Relaxed structures from a DFT study of these cases:
- an O dangling bond (backed by one Al) with F in place of the O near the interface of amorphous Al2O3 on monolayer MoS2
- an O dangling bond (backed by one Al) near the interface of amorphous Al2O3 on monolayer MoS2

They can include metastable forms and reference structures, such as a clean host or a free molecule. Learned potentials proposed many of the starting structures, and made any amorphous part.

A periodic cell (Al60FH7Mo16O93S32), relaxed in r2SCAN+rVV10:
209
Lattice="12.6898 0 0 0 10.9897 0 0 0 19.6064" pbc="T T T"
S 3.66 1.621 1.511
S 6.826 1.622 1.509
S 9.998 1.62 1.513
S 2.065 4.361 1.535
S 5.239 4.363 1.51
S 8.412 4.367 1.505
S 11.597 4.365 1.502
S 0.492 7.113 1.482
S 3.667 7.106 1.5
S 6.827 7.112 1.511
S 9.992 7.122 1.497
S 2.09 9.856 1.508
S 5.247 9.861 1.51
S 8.411 9.864 1.505
S 11.567 9.867 1.505
S 0.461 1.628 1.586
Mo 11.591 6.207 3.042
Mo 0.475 8.942 3.039
Mo 2.079 0.702 3.07
Mo 5.244 0.705 3.069
Mo 8.409 0.704 3.067
Mo 11.573 0.694 3.084
Mo 3.658 3.449 3.078
Mo 0.48 3.47 3.102
Mo 6.828 3.452 3.07
Mo 10.004 3.462 3.063
Mo 2.074 6.204 3.057
Mo 5.244 6.191 3.07
Mo 8.416 6.197 3.06
Mo 3.67 8.933 3.064
Mo 6.834 8.947 3.067
Mo 9.997 8.95 3.067
S 0.481 1.616 4.641
S 3.66 1.611 4.625
S 6.827 1.621 4.63
S 9.993 1.63 4.622
S 2.077 4.389 4.639
S 5.244 4.362 4.634
S 8.418 4.369 4.627
S 11.578 4.405 4.612
S 0.483 7.12 4.606
S 3.658 7.107 4.626
S 6.833 7.113 4.624
S 10.007 7.117 4.611
S 2.062 9.834 4.583
S 11.591 9.848 4.624
S 5.246 9.861 4.626
S 8.416 9.863 4.63
H 1.943 10.647 6.576
H 8.307 7 6.765
H 9.025 2.065 7.086
H 3.198 2.342 7.305
O 11.356 3.535 7.329
O 2.226 2.649 7.35
O 2.263 10.92 7.448
O 10.53 9.167 7.646
O 11.636 6.604 7.684
O 8.5 6.91 7.711
O 12.328 0.662 7.825
O 4.698 2.054 7.777
O 9.429 1.675 7.867
O 0.737 8.916 7.852
O 6.628 4.573 8.009
O 3.837 4.803 8.105
Al 11.987 4.915 8.111
O 1.057 5.359 8.051
Al 1.323 1.328 8.221
Al 11.231 2.05 8.171
Al 10.213 7.573 8.18
Al 11.979 9.891 8.211
Al 0.758 7.163 8.29
O 2.714 7.59 8.307
Al 5.232 3.621 8.402
O 4.527 9.907 8.436
Al 2.179 4.07 8.47
Al 2.507 9.393 8.463
Al 7.107 6.091 8.607
O 5.6 7.152 8.584
Al 5.136 0.628 8.696
Al 3.941 6.431 8.764
O 6.806 1.095 9.128
O 0.483 2.783 9.204
Al 8.522 1.426 9.396
Al 5.512 8.744 9.375
O 2.345 1.119 9.662
O 11.559 4.859 9.849
O 10.865 1.952 9.936
O 10.092 7.247 9.889
O 0.231 7.333 9.999
O 12.003 9.921 9.999
O 9.348 0.065 10.159
O 5.239 3.408 10.198
O 2.61 3.779 10.159
O 6.877 9.367 10.242
O 2.151 9.665 10.234
O 7.588 6.211 10.31
O 4.842 0.559 10.511
O 3.686 6.182 10.524
O 8.005 2.595 10.639
Al 1.6 2.4 10.65
Al 11.767 3.307 10.673
Al 11.519 6.433 10.748
Al 11.208 0.309 10.809
Al 6.186 1.944 10.865
O 4.641 8.585 10.899
Al 0.566 8.872 10.902
Al 3.109 0.159 10.957
Al 3.978 4.472 11.112
Al 8.22 10.126 11.084
Al 8.922 7.17 11.309
O 0.151 0.929 11.394
Al 3.408 7.577 11.642
O 0.478 3.264 11.838
Al 6.826 5.636 11.785
O 9.158 8.859 11.837
Al 5.615 9.972 11.754
O 7.046 0.202 11.999
O 10.546 3.56 12.029
O 2.599 1.69 12.145
Al 8.83 3.149 12.065
O 10.226 6.254 12.097
O 1.748 7.957 12.144
O 5.307 4.99 12.29
O 12.557 5.729 12.253
O 12.037 8.443 12.313
O 3.891 10.364 12.434
O 10.627 10.864 12.499
O 5.859 2.307 12.632
O 2.859 4.41 12.645
O 7.701 4.344 12.686
O 7.729 6.826 12.737
Al 0.745 1.559 12.919
Al 10.537 9.145 13.016
Al 0.991 4.456 13.095
Al 10.938 4.968 13.092
Al 0.445 7.199 13.139
O 8.814 1.833 13.21
O 6.194 9.051 13.197
O 3.998 7.154 13.325
Al 7.074 1.276 13.625
Al 3.201 2.731 13.62
Al 10.315 1.084 13.713
Al 6.079 3.847 13.695
O 1.404 0.058 13.812
Al 3.14 10.845 13.891
Al 3.371 5.622 14.025
O 11.996 1.577 14.094
O 1.471 2.881 14.141
Al 8.106 5.763 14.104
O 1.54 5.907 14.153
Al 4.899 8.418 14.179
O 12.174 4.372 14.31
O 9.637 4.836 14.317
O 4.33 3.916 14.489
O 9.45 8.698 14.458
O 3.744 1.32 14.663
O 12.071 7.179 14.678
O 6.873 2.648 14.83
O 6.554 5.286 14.811
Al 7.48 9.168 14.758
O 6.947 10.935 14.81
O 11.71 9.773 14.916
O 3.64 9.511 14.952
Al 0.246 10.981 15.121
O 9.789 0.465 15.229
Al 12.592 2.861 15.393
O 6.022 8.268 15.509
Al 0.062 5.672 15.667
O 8.471 6.608 15.715
O 3.637 5.901 15.823
Al 10.146 7.141 15.759
Al 9.915 4.373 16.042
Al 12.534 8.414 16.018
Al 10.024 9.814 16
O 10.805 2.845 16.239
O 0.5 1.325 16.277
Al 4.427 4.368 16.256
O 1.129 9.683 16.254
Al 4.092 1.47 16.414
O 11.017 5.691 16.415
O 8.245 9.652 16.434
O 0.683 4.146 16.481
Al 2.872 9.556 16.539
Al 7.028 2.787 16.597
Al 7.102 5.546 16.597
O 0.97 7.04 16.617
Al 7.07 0.049 16.653
Al 9.853 1.426 16.693
O 3.363 3.045 16.822
O 8.342 4.164 16.787
O 10.88 8.375 16.776
O 5.746 1.351 16.892
O 5.914 4.124 17.058
Al 2.639 6.651 17.128
O 3.026 0.235 17.208
O 8.168 1.469 17.161
Al 5.574 8.109 17.203
O 3.644 8.171 17.342
O 10.631 0.021 17.44
Al 1.976 3.852 17.623
Al 1.377 0.81 17.685
O 6.335 6.684 17.687
O 5.952 9.822 17.699
O 2.623 5.32 18.217
H 10.949 10.739 18.304
H 5.434 10.262 18.381
O 1.537 2.386 18.559
F 0.58 10.819 18.771
H 1.043 2.387 19.399

A periodic cell (Al60FH7Mo16O93S32), relaxed in r2SCAN+rVV10:
209
Lattice="12.6898 0 0 0 10.9897 0 0 0 19.6064" pbc="T T T"
S 3.713 1.588 1.517
S 6.882 1.588 1.517
S 10.053 1.586 1.521
S 2.122 4.328 1.54
S 5.295 4.329 1.516
S 8.468 4.332 1.512
S 11.652 4.331 1.509
S 0.546 7.079 1.488
S 3.723 7.073 1.505
S 6.883 7.078 1.517
S 10.048 7.088 1.504
S 2.143 9.823 1.513
S 5.302 9.828 1.516
S 8.467 9.831 1.512
S 11.621 9.832 1.513
S 0.516 1.593 1.594
Mo 11.646 6.173 3.049
Mo 0.53 8.909 3.046
Mo 2.135 0.667 3.077
Mo 5.298 0.671 3.075
Mo 8.465 0.669 3.075
Mo 11.627 0.66 3.092
Mo 0.536 3.436 3.108
Mo 3.713 3.415 3.085
Mo 6.884 3.418 3.077
Mo 10.06 3.427 3.071
Mo 2.13 6.17 3.063
Mo 5.299 6.157 3.075
Mo 8.472 6.163 3.067
Mo 3.724 8.899 3.068
Mo 6.889 8.913 3.073
Mo 10.051 8.916 3.074
S 0.536 1.582 4.648
S 3.714 1.578 4.632
S 6.882 1.587 4.638
S 10.05 1.595 4.631
S 5.299 4.329 4.641
S 8.474 4.335 4.634
S 2.133 4.357 4.644
S 11.635 4.371 4.617
S 0.539 7.086 4.613
S 3.713 7.074 4.631
S 6.887 7.079 4.629
S 10.062 7.082 4.619
S 2.118 9.799 4.59
S 5.301 9.826 4.632
S 8.47 9.829 4.638
S 11.646 9.813 4.631
H 1.927 10.659 6.573
H 8.286 7.016 6.765
H 9.004 2.097 7.093
H 3.184 2.351 7.305
O 11.333 3.548 7.332
O 2.212 2.659 7.35
O 2.246 10.933 7.446
O 10.514 9.178 7.643
O 11.621 6.616 7.683
O 8.485 6.923 7.709
O 12.31 0.674 7.823
O 4.683 2.066 7.775
O 0.721 8.928 7.849
O 9.409 1.689 7.864
O 6.614 4.584 8.008
O 1.041 5.369 8.048
O 3.822 4.815 8.102
Al 11.971 4.926 8.112
Al 1.305 1.34 8.22
Al 11.211 2.061 8.169
Al 10.198 7.584 8.178
Al 11.963 9.903 8.208
Al 0.743 7.174 8.287
O 2.698 7.601 8.304
Al 5.218 3.633 8.4
O 4.511 9.919 8.433
Al 2.165 4.082 8.467
Al 2.491 9.405 8.46
Al 7.093 6.103 8.605
O 5.585 7.163 8.582
Al 5.12 0.639 8.694
Al 3.925 6.443 8.761
O 6.789 1.107 9.127
O 0.466 2.793 9.202
Al 8.505 1.437 9.396
Al 5.496 8.756 9.372
O 2.328 1.131 9.66
O 11.544 4.872 9.849
O 10.848 1.962 9.935
O 10.077 7.259 9.888
O 0.217 7.344 9.997
O 11.987 9.932 9.996
O 9.332 0.075 10.156
O 5.223 3.419 10.197
O 2.594 3.791 10.157
O 6.861 9.379 10.239
O 2.135 9.677 10.231
O 7.572 6.223 10.309
O 4.825 0.57 10.509
O 3.669 6.194 10.521
Al 1.584 2.412 10.648
O 7.989 2.607 10.638
Al 11.751 3.318 10.671
Al 11.504 6.445 10.747
Al 11.192 0.32 10.807
Al 6.17 1.955 10.864
O 4.625 8.596 10.896
Al 0.55 8.883 10.899
Al 3.092 0.171 10.954
Al 3.962 4.484 11.11
Al 8.203 10.138 11.081
Al 8.907 7.182 11.307
O 0.134 0.94 11.393
Al 3.392 7.588 11.639
O 0.462 3.275 11.836
Al 6.81 5.647 11.784
O 9.141 8.871 11.835
Al 5.599 9.983 11.752
O 7.029 0.213 11.996
O 10.53 3.571 12.027
O 2.583 1.701 12.143
Al 8.814 3.16 12.063
O 10.21 6.266 12.096
O 1.732 7.969 12.142
O 5.291 5.001 12.288
O 12.542 5.74 12.251
O 12.021 8.454 12.31
O 3.875 10.375 12.431
O 10.611 10.875 12.497
O 5.843 2.319 12.63
O 2.843 4.422 12.642
O 7.685 4.356 12.685
O 7.713 6.838 12.736
Al 0.73 1.57 12.917
Al 10.521 9.155 13.013
Al 0.975 4.467 13.093
Al 10.922 4.979 13.091
Al 0.429 7.211 13.138
O 8.798 1.843 13.208
O 6.178 9.062 13.195
O 3.983 7.165 13.322
Al 7.058 1.287 13.622
Al 3.186 2.743 13.617
Al 10.3 1.095 13.71
Al 6.063 3.859 13.693
O 1.389 0.07 13.811
Al 3.125 10.856 13.889
Al 3.355 5.634 14.024
O 11.981 1.588 14.092
O 1.456 2.892 14.14
Al 8.09 5.774 14.103
O 1.525 5.918 14.151
Al 4.883 8.429 14.177
O 12.158 4.384 14.308
O 9.621 4.847 14.315
O 4.314 3.928 14.486
O 9.436 8.706 14.456
O 3.729 1.331 14.66
O 12.056 7.191 14.676
O 6.858 2.659 14.827
O 6.538 5.297 14.809
Al 7.464 9.179 14.756
O 6.931 10.946 14.807
O 3.625 9.522 14.949
O 11.695 9.785 14.915
Al 0.232 0.002 15.12
O 9.774 0.477 15.227
Al 12.577 2.872 15.392
O 6.006 8.279 15.506
Al 0.046 5.684 15.665
O 8.454 6.619 15.714
O 3.621 5.912 15.822
Al 10.129 7.154 15.756
Al 9.899 4.385 16.04
Al 12.518 8.425 16.016
Al 10.009 9.825 15.997
O 10.789 2.857 16.237
O 0.484 1.335 16.277
Al 4.412 4.38 16.253
O 1.115 9.694 16.251
Al 4.077 1.482 16.411
O 11.001 5.704 16.412
O 8.23 9.664 16.431
O 0.667 4.158 16.479
Al 2.856 9.567 16.537
Al 7.055 0.061 16.65
Al 7.012 2.798 16.595
Al 7.086 5.558 16.596
O 0.954 7.051 16.615
Al 9.837 1.438 16.691
O 3.347 3.058 16.819
O 8.327 4.176 16.784
O 10.864 8.386 16.774
O 5.731 1.363 16.89
O 5.899 4.136 17.056
Al 2.622 6.662 17.127
O 3.013 0.247 17.203
O 8.153 1.481 17.159
Al 5.558 8.12 17.2
O 3.628 8.182 17.34
O 10.618 0.033 17.438
Al 1.96 3.863 17.621
Al 1.364 0.819 17.684
O 6.32 6.696 17.685
O 5.937 9.834 17.695
O 2.604 5.332 18.217
H 10.915 10.746 18.308
H 5.418 10.275 18.376
O 1.522 2.396 18.555
F 0.588 10.818 18.776
H 1.053 2.392 19.41

A periodic cell (Al60FH7Mo16O93S32), relaxed in HSE06+D3(BJ):
209
Lattice="12.6898 0 0 0 10.9897 0 0 0 19.6064" pbc="T T T"
S 0.548 7.151 1.541
S 0.522 1.671 1.629
S 3.716 1.662 1.563
S 6.883 1.663 1.563
S 10.055 1.66 1.567
S 2.122 4.401 1.586
S 5.295 4.403 1.565
S 8.47 4.406 1.56
S 11.654 4.405 1.559
S 3.723 7.145 1.558
S 6.883 7.151 1.566
S 10.05 7.161 1.554
S 2.145 9.894 1.563
S 5.302 9.901 1.563
S 8.469 9.903 1.56
S 11.624 9.904 1.561
Mo 2.135 0.742 3.102
Mo 5.299 0.744 3.102
Mo 8.466 0.743 3.1
Mo 11.632 0.735 3.114
Mo 0.538 3.509 3.133
Mo 3.713 3.489 3.111
Mo 6.885 3.492 3.104
Mo 10.062 3.5 3.099
Mo 2.131 6.242 3.095
Mo 5.299 6.23 3.105
Mo 8.474 6.236 3.096
Mo 11.648 6.246 3.081
Mo 0.532 8.981 3.077
Mo 3.725 8.973 3.099
Mo 6.89 8.987 3.101
Mo 10.053 8.989 3.103
S 0.537 1.655 4.649
S 3.715 1.651 4.636
S 6.883 1.66 4.643
S 10.051 1.667 4.633
S 5.299 4.401 4.647
S 8.475 4.407 4.641
S 11.637 4.442 4.628
S 3.714 7.147 4.642
S 0.539 7.159 4.623
S 6.889 7.153 4.636
S 10.064 7.155 4.627
S 2.119 9.878 4.597
S 5.303 9.901 4.639
S 8.471 9.903 4.644
S 11.647 9.889 4.636
S 2.133 4.426 4.652
H 1.955 10.644 6.588
H 8.28 7.011 6.778
H 8.993 2.031 7.084
H 3.182 2.326 7.333
O 11.35 3.514 7.335
O 2.217 2.63 7.372
O 2.232 10.903 7.475
O 11.628 6.573 7.693
O 8.483 6.9 7.715
O 10.529 9.137 7.66
O 12.308 0.648 7.837
O 4.689 2.046 7.791
O 9.404 1.658 7.865
O 0.719 8.892 7.866
O 6.6 4.572 8.015
O 3.818 4.793 8.118
Al 11.982 4.886 8.124
O 1.046 5.34 8.064
Al 1.3 1.317 8.239
Al 11.202 2.03 8.164
Al 10.208 7.544 8.184
Al 11.969 9.873 8.222
Al 0.737 7.14 8.3
O 2.694 7.576 8.319
Al 5.214 3.614 8.412
O 4.513 9.905 8.432
Al 2.168 4.053 8.484
Al 2.473 9.375 8.477
Al 7.085 6.085 8.609
O 5.577 7.145 8.589
Al 5.121 0.62 8.705
Al 3.92 6.42 8.773
O 6.79 1.089 9.138
O 0.474 2.773 9.215
Al 8.509 1.413 9.402
Al 5.479 8.738 9.372
O 2.319 1.105 9.676
O 10.84 1.933 9.923
O 11.547 4.828 9.854
O 10.077 7.21 9.886
O 0.204 7.312 10.002
O 11.996 9.914 10.007
O 9.328 0.048 10.156
O 5.227 3.397 10.202
O 2.605 3.761 10.166
O 6.84 9.366 10.238
O 2.124 9.653 10.241
O 7.566 6.202 10.308
O 4.823 0.546 10.512
O 3.667 6.169 10.53
O 7.998 2.587 10.633
Al 1.589 2.391 10.659
Al 11.765 3.271 10.669
Al 11.499 6.4 10.743
Al 11.19 0.3 10.803
Al 6.181 1.934 10.857
O 4.608 8.579 10.891
Al 0.543 8.846 10.901
Al 3.091 0.142 10.953
Al 3.969 4.46 11.111
Al 8.193 10.11 11.071
Al 8.909 7.145 11.302
O 0.109 0.955 11.39
Al 3.382 7.568 11.634
Al 5.595 9.973 11.732
O 0.473 3.261 11.837
Al 6.814 5.622 11.781
O 9.135 8.839 11.81
O 7.031 0.194 11.982
O 10.538 3.533 12.018
O 2.578 1.675 12.148
Al 8.822 3.134 12.057
O 10.211 6.231 12.09
O 1.721 7.936 12.132
O 12.536 5.709 12.245
O 5.295 4.981 12.283
O 12.017 8.427 12.306
O 3.871 10.354 12.424
O 10.61 10.844 12.484
O 5.858 2.297 12.614
O 2.845 4.396 12.64
O 7.691 4.33 12.667
O 7.72 6.807 12.726
Al 0.725 1.558 12.914
Al 10.511 9.126 12.986
Al 0.974 4.446 13.092
Al 10.928 4.942 13.074
Al 0.419 7.178 13.122
O 8.807 1.815 13.192
O 6.176 9.047 13.167
O 3.975 7.151 13.312
Al 7.067 1.269 13.598
Al 3.175 2.727 13.612
Al 10.305 1.066 13.692
Al 6.067 3.831 13.674
O 1.381 0.055 13.797
Al 3.115 10.852 13.869
Al 3.355 5.613 14.003
O 11.979 1.565 14.084
O 1.45 2.873 14.134
Al 8.101 5.734 14.08
O 1.522 5.898 14.13
Al 4.874 8.43 14.143
O 12.159 4.359 14.297
O 9.626 4.804 14.291
O 9.434 8.691 14.426
O 4.32 3.9 14.466
O 3.722 1.318 14.643
O 12.046 7.164 14.658
Al 7.456 9.167 14.722
O 6.863 2.634 14.802
O 6.548 5.266 14.785
O 6.929 10.928 14.775
O 3.62 9.517 14.922
O 11.697 9.764 14.906
Al 0.229 10.971 15.108
O 9.775 0.451 15.202
Al 12.569 2.849 15.381
O 5.999 8.269 15.466
Al 0.04 5.659 15.645
O 8.471 6.58 15.679
Al 10.139 7.123 15.723
O 3.615 5.876 15.796
Al 9.897 4.36 16.015
Al 12.512 8.404 15.99
Al 10.003 9.797 15.962
O 10.78 2.831 16.22
Al 4.417 4.354 16.223
O 1.113 9.667 16.228
O 0.478 1.312 16.266
Al 4.076 1.463 16.387
O 11 5.675 16.39
O 8.223 9.644 16.391
O 0.662 4.133 16.461
Al 2.852 9.549 16.505
Al 7.051 0.041 16.611
Al 7.011 2.774 16.564
Al 7.09 5.528 16.561
O 0.948 7.028 16.584
Al 9.828 1.411 16.661
O 10.857 8.359 16.744
O 3.352 3.039 16.798
O 8.326 4.148 16.759
O 5.728 1.338 16.858
O 5.901 4.11 17.026
O 8.145 1.456 17.126
Al 2.615 6.637 17.09
O 3.009 0.228 17.173
Al 5.557 8.096 17.155
O 3.623 8.157 17.294
O 10.595 0.007 17.416
Al 1.962 3.845 17.592
O 6.32 6.674 17.633
Al 1.369 0.806 17.666
O 5.94 9.801 17.665
O 2.592 5.316 18.186
H 10.85 10.721 18.294
H 5.45 10.226 18.372
O 1.53 2.384 18.536
F 0.62 10.814 18.776
H 1.076 2.38 19.394
